Relaxed structures from a DFT study of Mo substituting for Co at the Σ11 (113)[1-10] symmetric tilt grain boundary in fluorite CoSi2

They can include metastable forms and reference structures, such as a clean host or a free molecule. Learned potentials proposed many of the starting structures, and made any amorphous part.

A slab (59 Co, 1 Mo and 120 Si atoms, net moment 0.7 μB), relaxed in r2SCAN with the first 26 atoms held:
180
Lattice="9.3966 6.233 0 -5.638 6.233 0 0 0 36.9" pbc="T T F"
Si 1.898 6.158 16.86
Si 3.777 12.391 16.86
Si -1.894 6.297 16.988
Si 5.623 6.297 16.988
Co -0.006 2.196 17.152
Co 1.874 8.429 17.152
Si -3.769 4.502 17.34
Si 3.748 4.502 17.34
Si -0.004 4.662 17.339
Si 1.875 10.895 17.339
Co -3.834 6.801 18.39
Co 3.683 6.801 18.39
Co 0.057 6.857 18.439
Co 7.574 6.857 18.439
Si -1.757 2.994 18.504
Si 1.75 2.966 18.503
Si 0.123 9.226 18.504
Si 3.63 9.199 18.503
Si -3.775 4.689 19.567
Si 3.742 4.689 19.567
Si 0.009 4.753 19.599
Si 1.889 10.986 19.599
Si -1.894 6.41 19.857
Si 5.624 6.41 19.857
Si 0.006 0.122 19.954
Si 1.886 6.355 19.954
Si -0.045 3.308 6.502
Si 1.834 9.541 6.503
Co 0.043 5.592 6.836
Co 7.56 5.592 6.836
Si 0.107 7.9 7.226
Si 7.625 7.9 7.226
Si 1.734 1.738 7.258
Si 3.613 7.971 7.259
Si -1.783 6.137 7.972
Si 5.734 6.137 7.973
Si -5.604 6.227 7.971
Si 1.913 6.227 7.971
Co -1.922 8.365 8.243
Co 5.595 8.365 8.243
Co -0.018 2.237 8.614
Co 1.861 8.47 8.615
Si -3.781 4.382 8.699
Si 3.736 4.382 8.699
Si 0.026 4.477 8.771
Si 1.905 10.71 8.771
Si -1.976 2.722 9.588
Si 1.93 2.734 9.624
Si -0.096 8.955 9.588
Si 3.81 8.967 9.623
Co -1.923 5.003 9.905
Co 1.917 5.003 9.946
Co 5.594 5.003 9.905
Co 3.797 11.236 9.946
Si -1.897 7.275 10.334
Si 5.621 7.275 10.334
Si -0.006 0.996 10.457
Si 1.873 7.228 10.457
Si -0.017 5.571 11.121
Si 7.501 5.571 11.12
Si -3.75 5.572 11.176
Si 3.768 5.572 11.176
Co 1.9 1.592 11.617
Co -0.039 7.818 11.599
Co 3.779 7.826 11.616
Co 7.478 7.818 11.599
Si -1.896 3.873 11.955
Si 1.89 3.88 11.967
Si 5.621 3.873 11.955
Si 3.769 10.113 11.966
Si -0.014 2.16 12.794
Si -1.883 8.397 12.834
Si 1.866 8.393 12.794
Si 5.634 8.397 12.834
Co -0.008 4.466 13.111
Co 1.871 10.699 13.11
Co -3.758 4.452 13.177
Co 3.759 4.452 13.177
Si -3.767 6.714 13.621
Si 0 6.715 13.613
Si 3.751 6.714 13.621
Si 7.517 6.715 13.613
Si -1.875 5.024 14.346
Si 1.865 5.026 14.338
Si 5.642 5.024 14.346
Si 3.744 11.259 14.338
Co -0.007 1.048 14.874
Co -1.88 7.261 14.885
Co 1.873 7.281 14.874
Co 5.638 7.261 14.885
Si 3.762 3.315 15.136
Si -0.011 3.357 15.059
Si 5.642 9.548 15.136
Si 1.869 9.59 15.059
Si 1.946 1.595 16.058
Si 3.825 7.828 16.057
Si -0.081 7.85 16.075
Si 7.436 7.85 16.076
Co -1.856 3.929 16.4
Co 1.845 3.879 16.38
Co 5.661 3.929 16.4
Co 3.724 10.113 16.381
Co 1.869 4.016 20.518
Co -1.874 4.081 20.501
Co 5.639 4.077 20.499
Co 3.748 10.247 20.515
Si 1.881 1.737 20.759
Si -0.01 7.999 20.76
Si 3.756 7.971 20.758
Si 7.517 8.002 20.758
Si 1.865 9.683 21.741
Si 5.644 9.69 21.737
Si -0.01 3.459 21.754
Si 3.762 3.462 21.751
Co -1.885 7.415 21.937
Co 1.873 7.411 21.948
Co 5.638 7.412 21.923
Co 0.002 1.183 21.951
Si -1.878 5.173 22.525
Si 1.876 5.161 22.513
Si 5.624 5.168 22.521
Si 3.759 11.4 22.505
Si 3.76 6.844 23.189
Si -3.758 6.859 23.23
Si -0.008 6.863 23.224
Si 7.514 6.858 23.211
Co -3.761 4.593 23.71
Co 0.009 4.606 23.72
Co 3.746 4.598 23.733
Co 1.874 10.833 23.696
Si 0 2.303 24.014
Si -1.888 8.526 24.037
Si 1.863 8.534 24.013
Si 5.63 8.521 24.016
Si -1.876 4.023 24.878
Si 1.874 4.039 24.934
Si 5.64 4.026 24.89
Si 3.749 10.239 24.863
Co 3.723 7.929 25.199
Co 0.009 7.972 25.243
Co 7.534 7.973 25.22
Co 1.853 1.737 25.259
Si -3.757 5.715 25.688
Si 0.056 5.729 25.697
Si 3.728 5.701 25.731
Si 7.537 5.722 25.674
Si -1.879 7.424 26.447
Si 5.636 7.4 26.388
Si -0.036 1.161 26.498
Si 1.864 7.398 26.497
Co -1.812 5.18 26.886
Co 5.681 5.173 26.904
Co 3.739 11.364 26.906
Co 1.851 5.135 27.034
Si 3.704 9.067 27.134
Si 1.796 2.792 27.216
Si -1.873 2.859 27.219
Si -0.002 9.106 27.237
Si -3.684 4.591 27.967
Si 3.885 4.665 28.089
Si 1.833 10.792 28.115
Si -0.147 4.545 28.196
Co 5.572 8.598 28.282
Co -1.932 8.584 28.412
Co 1.88 8.553 28.511
Co -0.089 2.25 28.59
Si 0.016 0.032 28.915
Si -1.879 6.313 28.934
Si 5.702 6.334 28.943
Si 1.912 6.392 29.102
Co 3.797 10.201 29.194
Mo 1.881 3.959 29.429
Si 7.364 8.003 29.567
Si -0.057 8.052 29.551
Si 3.824 7.958 29.686
Si 1.871 1.565 29.771
Co -3.759 5.597 29.949
Co 3.881 5.749 30.062
Si 5.777 9.655 30.411
Si 4.131 3.546 30.461

A slab (59 Co, 1 Mo and 120 Si atoms, net moment 1.2 μB), relaxed in r2SCAN with the first 26 atoms held:
180
Lattice="9.3966 6.233 0 -5.638 6.233 0 0 0 36.9" pbc="T T F"
Si 1.898 6.158 16.86
Si 3.777 12.391 16.86
Si -1.894 6.297 16.988
Si 5.623 6.297 16.988
Co -0.006 2.196 17.152
Co 1.874 8.429 17.152
Si -3.769 4.502 17.34
Si 3.748 4.502 17.34
Si -0.004 4.662 17.339
Si 1.875 10.895 17.339
Co -3.834 6.801 18.39
Co 3.683 6.801 18.39
Co 0.057 6.857 18.439
Co 7.574 6.857 18.439
Si -1.757 2.994 18.504
Si 1.75 2.966 18.503
Si 0.123 9.226 18.504
Si 3.63 9.199 18.503
Si -3.775 4.689 19.567
Si 3.742 4.689 19.567
Si 0.009 4.753 19.599
Si 1.889 10.986 19.599
Si -1.894 6.41 19.857
Si 5.624 6.41 19.857
Si 0.006 0.122 19.954
Si 1.886 6.355 19.954
Si 1.836 9.359 6.342
Si 0.065 3.403 6.437
Co 0.041 5.621 6.826
Si -1.86 2.189 7.057
Si 1.809 1.872 7.234
Si 0.05 7.889 7.212
Si 3.739 8.115 7.228
Si -5.264 6.233 7.895
Si 5.199 6.205 7.885
Si -1.735 6.214 8.013
Si 1.779 6.162 8.085
Co -1.9 8.431 8.291
Co 5.624 8.524 8.31
Co -0.014 2.252 8.545
Co 1.909 8.324 8.491
Si 3.735 4.418 8.727
Si -3.782 4.476 8.732
Mo 7.492 6.6 8.709
Si 1.859 10.472 8.735
Si 0.001 4.477 8.789
Si 1.905 2.739 9.639
Si -1.927 2.874 9.586
Si -0.034 8.963 9.59
Si 3.774 8.997 9.632
Co 5.596 5.043 9.931
Co -1.912 5.087 9.933
Co 1.892 4.987 9.985
Co 3.745 11.279 9.953
Si 5.536 7.317 10.347
Si 0.085 1.048 10.444
Si -1.882 7.339 10.359
Si 1.874 7.244 10.456
Si 7.489 5.527 11.169
Si -3.77 5.573 11.179
Si -0.013 5.598 11.151
Si 3.752 5.57 11.189
Co 7.488 7.797 11.471
Co 1.912 1.597 11.639
Co -0.022 7.846 11.611
Co 3.759 7.844 11.627
Si -1.897 3.88 11.949
Si 1.89 3.872 11.995
Si 5.61 3.89 11.952
Si 3.767 10.123 11.961
Si -0.023 2.163 12.778
Si -1.872 8.401 12.847
Si 1.862 8.4 12.813
Si 5.652 8.39 12.805
Co -0.018 4.457 13.118
Co 1.873 10.697 13.131
Co -3.756 4.439 13.17
Co 3.755 4.457 13.192
Si -3.76 6.708 13.629
Si -0.005 6.715 13.614
Si 3.75 6.718 13.623
Si 7.515 6.724 13.573
Si 1.858 5.029 14.346
Si 3.749 11.257 14.342
Si -1.878 5.029 14.354
Si 5.642 5.028 14.352
Co -0.021 1.048 14.856
Co -1.88 7.261 14.895
Co 1.871 7.278 14.88
Co 5.651 7.266 14.868
Si 3.761 3.312 15.145
Si -0.013 3.354 15.066
Si 5.642 9.547 15.135
Si 1.869 9.586 15.07
Si 3.829 7.828 16.048
Si 1.939 1.595 16.054
Si -0.082 7.85 16.081
Si 7.435 7.848 16.081
Co -1.857 3.927 16.4
Co 1.845 3.88 16.382
Co 5.662 3.93 16.401
Co 3.725 10.111 16.381
Co 1.869 4.016 20.517
Co -1.877 4.078 20.498
Co 5.641 4.079 20.499
Co 3.748 10.249 20.518
Si 1.878 1.738 20.76
Si -0.006 8 20.758
Si 3.758 7.971 20.759
Si 7.512 7.999 20.758
Si -0.013 3.453 21.745
Si 3.764 3.459 21.744
Si 1.866 9.686 21.746
Si 5.643 9.692 21.745
Co -0.003 1.18 21.95
Co -1.881 7.415 21.93
Co 1.876 7.413 21.95
Co 5.636 7.415 21.93
Si -1.887 5.171 22.52
Si 1.877 5.164 22.509
Si 5.63 5.171 22.52
Si 3.756 11.397 22.509
Si -3.758 6.849 23.203
Si 3.76 6.849 23.203
Si -0.006 6.861 23.221
Si 7.511 6.861 23.221
Co -3.765 4.593 23.724
Co -0.001 4.601 23.704
Co 3.752 4.593 23.724
Co 1.878 10.835 23.704
Si -0.01 2.301 24.013
Si -1.891 8.521 24.029
Si 1.869 8.535 24.013
Si 5.626 8.521 24.03
Si -1.874 4.028 24.89
Si 1.869 4.01 24.887
Si 5.643 4.028 24.89
Si 3.748 10.242 24.887
Co 1.844 1.705 25.224
Co 3.723 7.938 25.224
Co 0.012 7.976 25.238
Co 7.529 7.976 25.238
Si -3.77 5.705 25.711
Si 0.033 5.729 25.675
Si 3.747 5.705 25.711
Si 7.55 5.729 25.675
Si -1.886 7.408 26.418
Si 5.631 7.408 26.418
Si -0.024 1.167 26.505
Si 1.855 7.4 26.505
Co 1.842 5.126 26.946
Co -1.815 5.177 26.904
Co 5.702 5.177 26.904
Co 3.721 11.359 26.946
Si 1.808 2.824 27.176
Si -1.876 2.875 27.232
Si 0.004 9.109 27.232
Si 3.688 9.057 27.176
Si -3.681 4.613 28.012
Si 3.836 4.613 28.012
Si -0.068 4.551 28.167
Si 1.812 10.784 28.167
Co -1.944 8.599 28.337
Co 5.573 8.6 28.338
Co -0.043 2.299 28.575
Co 1.837 8.532 28.575
Si 0.01 0.061 28.933
Si -1.862 6.331 28.938
Si 1.89 6.294 28.933
Si 5.655 6.331 28.938
Co 1.913 3.968 29.229
Co 3.792 10.201 29.23
Si 1.911 1.695 29.65
Si -0.124 8.047 29.569
Si 7.393 8.046 29.569
Si 3.79 7.928 29.65
Co -3.762 5.688 29.964
Co 3.756 5.688 29.964
Si 3.923 3.506 30.415
Si 5.802 9.739 30.415

A slab (60 Co and 120 Si atoms, net moment 1.2 μB), relaxed in r2SCAN with the first 26 atoms held:
180
Lattice="9.3966 6.233 0 -5.638 6.233 0 0 0 36.9" pbc="T T F"
Si 1.898 6.158 16.86
Si 3.777 12.391 16.86
Si -1.894 6.297 16.988
Si 5.623 6.297 16.988
Co -0.006 2.196 17.152
Co 1.874 8.429 17.152
Si -3.769 4.502 17.34
Si 3.748 4.502 17.34
Si -0.004 4.662 17.339
Si 1.875 10.895 17.339
Co -3.834 6.801 18.39
Co 3.683 6.801 18.39
Co 0.057 6.857 18.439
Co 7.574 6.857 18.439
Si -1.757 2.994 18.504
Si 1.75 2.966 18.503
Si 0.123 9.226 18.504
Si 3.63 9.199 18.503
Si -3.775 4.689 19.567
Si 3.742 4.689 19.567
Si 0.009 4.753 19.599
Si 1.889 10.986 19.599
Si -1.894 6.41 19.857
Si 5.624 6.41 19.857
Si 0.006 0.122 19.954
Si 1.886 6.355 19.954
Si 1.892 9.223 6.277
Si 0.054 3.297 6.42
Co 0.048 5.516 6.864
Si -1.865 2.076 7.051
Si 1.785 1.766 7.222
Si 0.082 7.809 7.201
Si 3.749 7.961 7.231
Si -5.318 6.146 7.889
Si 5.281 6.16 7.907
Si -1.73 6.152 8.009
Si 1.809 6.129 8.063
Co -1.911 8.376 8.273
Co 5.709 8.373 8.32
Co 7.492 6.446 8.381
Co -0.099 2.074 8.527
Co 1.937 8.302 8.507
Si 1.878 10.489 8.535
Si -3.781 4.373 8.712
Si 3.763 4.362 8.707
Si -0.005 4.351 8.793
Si -0.009 8.944 9.549
Si 1.856 2.67 9.608
Si 3.801 8.963 9.612
Si -1.909 2.732 9.676
Co 5.702 5.059 9.836
Co -1.936 5.007 9.919
Co 3.667 11.282 9.858
Co 1.916 4.928 9.955
Si -1.892 7.285 10.344
Si 1.89 7.198 10.445
Si 5.65 7.293 10.388
Si -0.014 1.025 10.491
Si -3.811 5.557 11.133
Si -0.01 5.568 11.114
Si 3.801 5.558 11.131
Si 7.498 5.603 11.156
Co 1.897 1.57 11.622
Co -0.019 7.83 11.575
Co 3.779 7.828 11.604
Co 7.491 7.853 11.684
Si 5.64 3.881 11.904
Si 3.741 10.119 11.928
Si 1.894 3.846 11.98
Si -1.896 3.897 11.984
Si 0.008 2.168 12.824
Si -1.871 8.386 12.82
Si 1.873 8.395 12.791
Si 5.618 8.396 12.854
Co -3.786 4.457 13.148
Co 0.005 4.475 13.112
Co 3.777 4.451 13.145
Co 1.868 10.701 13.116
Si -3.76 6.712 13.629
Si 0.003 6.723 13.597
Si 3.752 6.711 13.609
Si 7.513 6.715 13.651
Si -1.882 5.03 14.339
Si 1.882 5.029 14.332
Si 5.642 5.027 14.346
Si 3.739 11.262 14.341
Co 0.003 1.044 14.884
Co -1.875 7.264 14.885
Co 1.874 7.279 14.872
Co 5.626 7.262 14.897
Si 3.767 3.318 15.122
Si -0.009 3.361 15.065
Si 1.868 9.587 15.059
Si 5.636 9.555 15.129
Si 1.952 1.596 16.062
Si 3.819 7.829 16.062
Si -0.079 7.85 16.074
Si 7.434 7.851 16.078
Co -1.858 3.931 16.393
Co 1.848 3.881 16.376
Co 5.66 3.929 16.398
Co 3.724 10.114 16.38
Co 1.869 4.016 20.517
Co -1.876 4.079 20.498
Co 5.641 4.078 20.498
Co 3.748 10.248 20.518
Si 1.879 1.738 20.76
Si -0.006 7.999 20.758
Si 3.758 7.97 20.759
Si 7.512 7.999 20.758
Si -0.013 3.453 21.745
Si 3.764 3.459 21.744
Si 1.866 9.686 21.745
Si 5.644 9.692 21.744
Co -0.003 1.18 21.95
Co -1.881 7.415 21.931
Co 1.876 7.413 21.95
Co 5.636 7.415 21.93
Si -1.887 5.171 22.52
Si 1.877 5.163 22.509
Si 5.63 5.171 22.52
Si 3.756 11.397 22.509
Si -3.757 6.848 23.203
Si 3.76 6.848 23.203
Si -0.006 6.861 23.22
Si 7.511 6.861 23.22
Co -3.765 4.593 23.724
Co -0.001 4.601 23.704
Co 3.753 4.593 23.724
Co 1.878 10.834 23.704
Si -0.01 2.301 24.013
Si -1.891 8.521 24.03
Si 1.87 8.535 24.013
Si 5.626 8.521 24.03
Si -1.874 4.027 24.89
Si 1.869 4.009 24.887
Si 5.643 4.027 24.89
Si 3.748 10.242 24.887
Co 1.844 1.705 25.224
Co 3.723 7.937 25.224
Co 0.012 7.976 25.238
Co 7.529 7.976 25.238
Si -3.77 5.705 25.711
Si 0.033 5.728 25.675
Si 3.747 5.705 25.711
Si 7.55 5.728 25.675
Si -1.886 7.407 26.418
Si 5.632 7.407 26.418
Si -0.024 1.167 26.505
Si 1.856 7.4 26.505
Co 1.842 5.125 26.946
Co -1.815 5.177 26.904
Co 5.703 5.177 26.904
Co 3.721 11.358 26.946
Si 1.808 2.824 27.176
Si -1.876 2.875 27.232
Si 0.004 9.108 27.232
Si 3.688 9.057 27.175
Si -3.681 4.612 28.012
Si 3.836 4.612 28.012
Si -0.068 4.551 28.167
Si 1.812 10.784 28.167
Co -1.944 8.599 28.337
Co 5.573 8.599 28.337
Co -0.043 2.299 28.575
Co 1.837 8.532 28.575
Si 0.011 0.06 28.933
Si -1.862 6.331 28.938
Si 1.89 6.294 28.933
Si 5.656 6.331 28.938
Co 1.913 3.967 29.229
Co 3.792 10.2 29.229
Si -0.124 8.047 29.569
Si 7.393 8.047 29.569
Si 1.911 1.695 29.65
Si 3.791 7.928 29.65
Co -3.761 5.687 29.964
Co 3.756 5.687 29.964
Si 3.923 3.505 30.415
Si 5.802 9.738 30.415

A slab (59 Co, 1 Mo and 120 Si atoms, net moment 1.9 μB), relaxed in r2SCAN with the first 26 atoms held:
180
Lattice="9.3966 6.233 0 -5.638 6.233 0 0 0 36.9" pbc="T T F"
Si 1.898 6.158 16.86
Si 3.777 12.391 16.86
Si -1.894 6.297 16.988
Si 5.623 6.297 16.988
Co -0.006 2.196 17.152
Co 1.874 8.429 17.152
Si -3.769 4.502 17.34
Si 3.748 4.502 17.34
Si -0.004 4.662 17.339
Si 1.875 10.895 17.339
Co -3.834 6.801 18.39
Co 3.683 6.801 18.39
Co 0.057 6.857 18.439
Co 7.574 6.857 18.439
Si -1.757 2.994 18.504
Si 1.75 2.966 18.503
Si 0.123 9.226 18.504
Si 3.63 9.199 18.503
Si -3.775 4.689 19.567
Si 3.742 4.689 19.567
Si 0.009 4.753 19.599
Si 1.889 10.986 19.599
Si -1.894 6.41 19.857
Si 5.624 6.41 19.857
Si 0.006 0.122 19.954
Si 1.886 6.355 19.954
Si -0.041 3.761 6.529
Mo 7.232 6.149 6.509
Si 1.895 9.8 6.476
Co -0.17 6.1 6.951
Si 1.585 1.982 7.238
Si -1.765 2.233 7.157
Si 0.171 8.327 7.234
Si 3.477 8.144 7.29
Si -0.1 0.351 7.888
Si 5.322 6.03 7.944
Si -2.128 6.01 7.962
Si 1.848 6.557 7.974
Co -1.941 8.257 8.201
Co 5.582 8.273 8.203
Si 1.864 11.191 8.54
Si -3.747 4.36 8.642
Co -0.104 2.653 8.731
Si 3.767 4.341 8.661
Si 0.052 4.867 8.719
Co 1.819 8.997 8.79
Si 1.98 2.78 9.599
Si -0.234 8.902 9.648
Si 3.913 8.979 9.617
Si -2.118 2.661 9.655
Co 1.976 5.123 9.843
Co 3.772 11.292 9.79
Co -1.837 4.884 9.981
Co 5.687 4.889 9.959
Si -1.91 7.188 10.334
Si 5.621 7.183 10.338
Si -0.026 1.07 10.401
Si 1.877 7.347 10.438
Si -3.76 5.563 11.12
Si 7.551 5.568 11.129
Si 0.046 5.576 11.153
Si 3.808 5.569 11.163
Co 1.892 1.607 11.561
Co -0.056 7.793 11.621
Co 3.797 7.842 11.585
Co 7.465 7.784 11.631
Si 1.907 3.917 11.919
Si 3.779 10.149 11.921
Si -1.896 3.837 12.017
Si 5.622 3.842 12.013
Si -0.009 2.144 12.795
Si -1.903 8.4 12.831
Si 1.873 8.382 12.799
Si 5.627 8.403 12.843
Co 0.017 4.445 13.11
Co 1.891 10.686 13.106
Co -3.77 4.476 13.155
Co 3.753 4.464 13.17
Si -3.766 6.729 13.596
Si -0.001 6.7 13.626
Si 3.755 6.725 13.608
Si 7.519 6.701 13.633
Si -1.873 5.025 14.342
Si 1.874 5.026 14.345
Si 5.646 5.025 14.349
Si 3.751 11.261 14.342
Co -0.002 1.045 14.873
Co -1.881 7.263 14.881
Co 1.872 7.278 14.871
Co 5.637 7.266 14.887
Si 3.759 3.318 15.132
Si -0.008 3.351 15.063
Si 1.872 9.587 15.061
Si 5.638 9.558 15.127
Si 1.947 1.595 16.058
Si 3.825 7.829 16.061
Si -0.084 7.851 16.079
Si 7.436 7.852 16.079
Co -1.857 3.932 16.394
Co 1.846 3.878 16.384
Co 5.661 3.929 16.396
Co 3.725 10.112 16.382
Co 1.869 4.015 20.518
Co -1.876 4.079 20.498
Co 5.641 4.078 20.498
Co 3.749 10.249 20.517
Si 1.879 1.738 20.759
Si -0.006 7.999 20.758
Si 3.758 7.971 20.759
Si 7.512 8 20.758
Si -0.013 3.453 21.745
Si 3.764 3.459 21.744
Si 1.867 9.686 21.745
Si 5.644 9.692 21.744
Co -0.004 1.18 21.95
Co -1.882 7.415 21.93
Co 1.876 7.414 21.95
Co 5.636 7.415 21.93
Si -1.888 5.171 22.52
Si 1.877 5.164 22.509
Si 5.629 5.171 22.52
Si 3.756 11.397 22.509
Si -3.758 6.849 23.203
Si 3.76 6.849 23.203
Si -0.007 6.861 23.22
Si 7.511 6.861 23.22
Co -3.765 4.593 23.724
Co -0.001 4.602 23.704
Co 3.752 4.593 23.724
Co 1.878 10.835 23.704
Si -0.01 2.302 24.013
Si -1.891 8.521 24.029
Si 1.869 8.535 24.013
Si 5.626 8.521 24.029
Si -1.874 4.027 24.89
Si 1.869 4.009 24.886
Si 5.643 4.027 24.889
Si 3.748 10.242 24.886
Co 1.843 1.705 25.224
Co 3.723 7.938 25.224
Co 0.012 7.976 25.238
Co 7.529 7.976 25.238
Si -3.77 5.705 25.711
Si 0.033 5.728 25.675
Si 3.747 5.705 25.711
Si 7.55 5.728 25.675
Si -1.886 7.407 26.417
Si 5.631 7.407 26.417
Si -0.024 1.167 26.505
Si 1.855 7.4 26.505
Co 1.841 5.125 26.946
Co -1.815 5.177 26.904
Co 5.702 5.177 26.904
Co 3.721 11.358 26.946
Si 1.808 2.824 27.175
Si -1.876 2.875 27.232
Si 0.003 9.108 27.232
Si 3.687 9.057 27.175
Si -3.681 4.613 28.012
Si 3.836 4.612 28.012
Si -0.068 4.551 28.167
Si 1.812 10.784 28.166
Co -1.944 8.599 28.337
Co 5.573 8.599 28.337
Co -0.043 2.299 28.575
Co 1.836 8.532 28.575
Si 0.01 0.06 28.933
Si -1.862 6.331 28.938
Si 1.89 6.294 28.933
Si 5.655 6.331 28.937
Co 1.912 3.967 29.229
Co 3.792 10.2 29.229
Si 1.911 1.694 29.649
Si 3.79 7.928 29.649
Si -0.124 8.047 29.569
Si 7.393 8.047 29.569
Co -3.762 5.687 29.964
Co 3.756 5.688 29.964
Si 3.922 3.505 30.415
Si 5.802 9.738 30.415

A slab (59 Co, 1 Mo and 120 Si atoms, net moment 1.1 μB), relaxed in r2SCAN with the first 26 atoms held:
180
Lattice="9.3966 6.233 0 -5.638 6.233 0 0 0 36.9" pbc="T T F"
Si 1.898 6.158 16.86
Si 3.777 12.391 16.86
Si -1.894 6.297 16.988
Si 5.623 6.297 16.988
Co -0.006 2.196 17.152
Co 1.874 8.429 17.152
Si -3.769 4.502 17.34
Si 3.748 4.502 17.34
Si -0.004 4.662 17.339
Si 1.875 10.895 17.339
Co -3.834 6.801 18.39
Co 3.683 6.801 18.39
Co 0.057 6.857 18.439
Co 7.574 6.857 18.439
Si -1.757 2.994 18.504
Si 1.75 2.966 18.503
Si 0.123 9.226 18.504
Si 3.63 9.199 18.503
Si -3.775 4.689 19.567
Si 3.742 4.689 19.567
Si 0.009 4.753 19.599
Si 1.889 10.986 19.599
Si -1.894 6.41 19.857
Si 5.624 6.41 19.857
Si 0.006 0.122 19.954
Si 1.886 6.355 19.954
Si -0.045 3.309 6.502
Si 1.834 9.542 6.503
Co 0.043 5.593 6.836
Co 7.56 5.593 6.836
Si 0.108 7.901 7.226
Si 7.625 7.901 7.226
Si 1.734 1.738 7.258
Si 3.613 7.971 7.258
Si -1.783 6.137 7.973
Si 5.734 6.137 7.973
Si -5.604 6.228 7.971
Si 1.913 6.228 7.971
Co -1.922 8.365 8.243
Co 5.595 8.365 8.243
Co -0.018 2.237 8.615
Co 1.861 8.47 8.615
Si -3.781 4.382 8.699
Si 3.736 4.382 8.699
Si 0.026 4.478 8.771
Si 1.906 10.711 8.771
Si -1.976 2.723 9.588
Si 1.93 2.734 9.624
Si -0.096 8.956 9.588
Si 3.81 8.968 9.623
Co -1.923 5.004 9.905
Co 1.917 5.004 9.946
Co 5.595 5.004 9.905
Co 3.797 11.237 9.946
Si -1.896 7.276 10.335
Si 5.621 7.276 10.334
Si -0.006 0.996 10.457
Si 1.873 7.229 10.457
Si -0.016 5.571 11.121
Si 7.501 5.571 11.121
Si -3.75 5.572 11.176
Si 3.768 5.572 11.176
Co 1.9 1.593 11.616
Co -0.039 7.819 11.598
Co 3.779 7.826 11.616
Co 7.478 7.819 11.599
Si -1.896 3.874 11.955
Si 1.89 3.88 11.966
Si 5.622 3.874 11.955
Si 3.769 10.113 11.966
Si -0.014 2.16 12.794
Si -1.883 8.397 12.834
Si 1.866 8.393 12.794
Si 5.634 8.397 12.834
Co -0.008 4.467 13.11
Co 1.871 10.7 13.11
Co -3.758 4.452 13.177
Co 3.759 4.452 13.177
Si -3.767 6.714 13.622
Si 0 6.716 13.613
Si 3.751 6.714 13.621
Si 7.517 6.715 13.614
Si -1.875 5.024 14.346
Si 1.865 5.026 14.339
Si 5.642 5.024 14.346
Si 3.744 11.259 14.338
Co -0.007 1.048 14.875
Co -1.88 7.261 14.885
Co 1.873 7.281 14.874
Co 5.638 7.261 14.885
Si 3.762 3.315 15.136
Si -0.011 3.357 15.059
Si 5.642 9.548 15.136
Si 1.869 9.591 15.059
Si 1.946 1.595 16.058
Si 3.825 7.829 16.057
Si -0.081 7.851 16.075
Si 7.436 7.85 16.076
Co -1.856 3.93 16.4
Co 1.845 3.88 16.38
Co 5.661 3.929 16.399
Co 3.724 10.113 16.381
Co 1.867 4.018 20.52
Co -1.872 4.083 20.504
Co 5.637 4.076 20.498
Co 3.748 10.247 20.517
Si 1.879 1.74 20.766
Si -0.014 7.999 20.756
Si 3.754 7.97 20.753
Si 7.52 8.003 20.755
Si 1.864 9.682 21.736
Si 5.648 9.697 21.742
Si -0.011 3.466 21.772
Si 3.759 3.46 21.757
Co -1.883 7.412 21.939
Co 1.864 7.405 21.946
Co 5.643 7.411 21.912
Co 0.001 1.185 21.958
Si -1.868 5.171 22.533
Si 1.871 5.152 22.52
Si 5.619 5.164 22.52
Si 3.758 11.401 22.502
Si 3.765 6.827 23.144
Si -3.757 6.866 23.235
Si -0.014 6.855 23.221
Si 7.513 6.857 23.212
Co -3.749 4.608 23.724
Co 1.864 10.83 23.696
Co 0.011 4.602 23.759
Co 3.74 4.59 23.75
Si -0.01 2.295 24.032
Si -1.896 8.521 24.039
Si 1.856 8.534 23.994
Si 5.655 8.525 23.997
Si 3.749 10.24 24.829
Si -1.882 4.013 24.911
Si 5.639 4.011 24.906
Si 1.873 4.063 24.98
Co 3.76 7.916 25.12
Co -0.006 7.961 25.244
Co 7.517 7.958 25.239
Co 1.854 1.758 25.272
Si -3.775 5.728 25.711
Si 0.018 5.713 25.735
Si 3.767 5.688 25.737
Si 7.525 5.704 25.679
Si 1.899 7.403 26.339
Si 5.622 7.352 26.398
Si -0.033 1.149 26.485
Si -1.885 7.393 26.459
Co 3.711 11.342 26.911
Co -1.847 5.139 26.951
Co 5.707 5.098 26.971
Si 3.721 9.095 27.021
Si 1.825 2.853 27.223
Co 1.855 5.284 27.157
Si -1.971 2.815 27.253
Si 0.046 9.018 27.289
Si -3.719 4.556 28.008
Si -0.109 4.448 28.149
Si 3.819 4.562 28.051
Si 1.842 10.611 28.16
Co 5.407 8.52 28.328
Co -1.926 8.56 28.421
Co -0.103 2.227 28.53
Mo 2.125 8.078 28.724
Si 0.017 0.016 28.934
Si 5.57 6.275 28.945
Si -1.877 6.294 28.969
Co 3.799 10.237 29.246
Co 1.873 3.81 29.304
Si 1.241 5.952 29.495
Si 7.318 7.934 29.542
Si 1.843 1.574 29.648
Si -0.135 8.087 29.651
Co 3.521 5.796 29.906
Co -3.737 5.58 29.994
Si 4.112 8.002 30.228
Si 3.895 3.649 30.44
Si 5.832 9.598 30.522
